Relaxed structures: P-3m1 MgI2(0001) on R-3m Cs2O(0001)

1 cell of MgI2(0001) on 1 of Cs2O(0001), with [2-1-10] along [1-210]; the film is strained by +0.0% and +0.0% in the plane and +0.2% along its normal. The learned potential PET-MAD placed the film on the substrate, for up to three pairs of terminations. DFT then relaxed up to 6 Å on each side of the interface, with the rest of the substrate held and the rest of the film rigid, and the same atoms of each slab alone.

The interface (6 Cs, 6 I, 3 Mg and 3 O atoms), relaxed in r2SCAN+rVV10:
18
Lattice="4.1547 0 0 -2.0773 3.598 0 0 0 50.4" pbc="T T F"
Cs 0.005 0.002 7.273
O -0.001 2.414 8.824
Cs 2.085 1.201 10.291
Cs 0 2.399 13.606
O 2.077 1.199 15.122
Cs 0 0 16.639
Cs 2.096 1.173 19.873
O -2.056 3.568 21.339
Cs 0.024 2.365 22.87
I -2.037 3.528 26.217
Mg 2.117 1.128 27.905
I 0.039 2.326 29.557
I 2.131 3.499 33.069
Mg 2.131 1.101 34.738
I 0.054 2.3 36.407
I 2.128 3.496 39.93
Mg 2.127 1.095 41.591
I 0.052 2.296 43.247

The strained slab of P-3m1 MgI2(0001) alone (6 I and 3 Mg atoms), relaxed in r2SCAN+rVV10:
9
Lattice="4.1547 0 0 -2.0773 3.598 0 0 0 30.24" pbc="T T F"
I 2.127 3.476 6.613
Mg 2.129 1.081 8.269
I 0.055 2.279 9.931
I 2.138 3.485 13.448
Mg 2.138 1.087 15.118
I 0.06 2.286 16.787
I 2.134 3.482 20.31
Mg 2.133 1.081 21.971
I 0.058 2.283 23.627
